Relaxed surfaces of Ni13Ir3 (Amm2)

Miller indices refer to the conventional cell with roughly a = 7.2 Å, b = 7.2 Å, c = 7.2 Å. A slab's termination, or an adsorbate's site, needn't be the most stable one. Unless it was free, the lattice is the bulk crystal's, which may come from another functional.

A (111) slab with OH added as an adsorbate (HIr6Ni26O, net moment 25.5 μB), relaxed in r2SCAN with the first 16 atoms held:
34
Lattice="5.0497 0 0 0.0005 8.7488 0 0 0 20.5574" pbc="T T F"
Ni 2.478 7.289 5.947
Ni 1.27 0.706 5.983
Ir 3.766 0.696 5.963
Ir 0 2.911 5.987
Ni 2.491 2.916 5.985
Ni 1.262 5.11 5.967
Ni 3.759 5.077 5.975
Ni 0.017 7.29 5.979
Ni 0 0 8.019
Ni 2.476 0 8.018
Ni 1.255 2.167 8.024
Ni 3.756 2.155 8.019
Ni 2.483 4.35 7.984
Ni 5.049 4.35 7.984
Ni 1.245 6.565 7.978
Ir 3.748 6.565 7.968
Ni 0.004 1.422 10.029
Ni 1.256 3.609 10.041
Ni 1.249 8.023 10.032
Ni 3.754 8.015 10.047
Ni 2.471 1.422 10.057
Ir 3.745 3.594 10.086
Ni 2.477 5.811 10.058
Ir 5.046 5.818 10.124
Ni 2.481 7.304 12.026
Ni 1.236 0.677 12.056
Ir 3.777 0.685 12.079
Ni 0.016 2.834 12.05
Ni 5.048 7.304 12.082
Ni 2.49 2.805 12.158
Ni 1.226 5.107 12.19
Ni 3.818 5.13 12.168
O 2.517 4.341 13.407
H 2.491 4.338 14.367

A (111) slab with OH added as an adsorbate (HIr6Ni26O, net moment 25.9 μB), relaxed in r2SCAN with the first 16 atoms held:
34
Lattice="5.0497 0 0 0.0005 8.7488 0 0 0 20.5574" pbc="T T F"
Ni 2.478 7.289 5.947
Ni 1.27 0.706 5.983
Ir 3.766 0.696 5.963
Ir 0 2.911 5.987
Ni 2.491 2.916 5.985
Ni 1.262 5.11 5.967
Ni 3.759 5.077 5.975
Ni 0.017 7.29 5.979
Ni 0 0 8.019
Ni 2.476 0 8.018
Ni 1.255 2.167 8.024
Ni 3.756 2.155 8.019
Ni 2.483 4.35 7.984
Ni 5.049 4.35 7.984
Ni 1.245 6.565 7.978
Ir 3.748 6.565 7.968
Ni 2.465 1.428 10.048
Ni 5.039 1.436 10.046
Ni 1.237 3.615 10.046
Ni 1.244 8.037 10.02
Ni 3.749 8.026 10.049
Ir 3.744 3.589 10.098
Ni 2.466 5.817 10.064
Ir 5.041 5.831 10.087
Ni 1.22 0.658 12.035
Ni 2.467 7.284 12.044
Ir 3.745 0.688 12.073
Ni 2.474 2.868 12.149
Ni 3.724 5.146 12.083
Ni 5.009 7.301 12.074
Ni 5.016 2.859 12.172
Ni 1.24 5.142 12.201
O 1.227 3.645 13.463
H 1.234 3.609 14.423

A (111) slab with OH added as an adsorbate (HIr6Ni26O, net moment 26.3 μB), relaxed in r2SCAN with the first 16 atoms held:
34
Lattice="5.0497 0 0 0.0005 8.7488 0 0 0 20.5574" pbc="T T F"
Ni 1.255 5.066 5.935
Ni 3.746 5.088 5.944
Ni 1.233 0.704 5.992
Ir 3.758 0.704 5.973
Ni 2.47 2.882 5.978
Ni 5.049 2.886 5.961
Ni 2.479 7.266 5.984
Ni 5.033 7.282 5.972
Ni 0 1.429 8.017
Ni 2.468 1.424 8.024
Ni 1.245 3.605 7.988
Ir 3.748 3.596 7.991
Ni 2.483 5.831 7.978
Ir 5.049 5.831 7.978
Ni 1.256 8.031 7.994
Ni 3.756 8.03 8.007
Ni 1.252 2.158 10.018
Ni 3.748 2.163 10.037
Ni 0.005 8.732 10.04
Ni 2.491 8.729 10.027
Ni 0.011 4.353 10.074
Ni 2.472 4.351 10.068
Ni 1.265 6.552 10.065
Ir 3.763 6.559 10.119
Ni 1.287 0.738 12.036
Ni 3.764 5.016 12.039
Ir 3.773 0.696 12.071
Ir 0.009 2.882 12.064
Ni 2.501 2.887 12.057
Ni 1.265 5.045 12.182
Ni 2.502 7.3 12.196
Ni 5.046 7.305 12.158
O 1.249 6.514 13.47
H 1.259 6.506 14.431
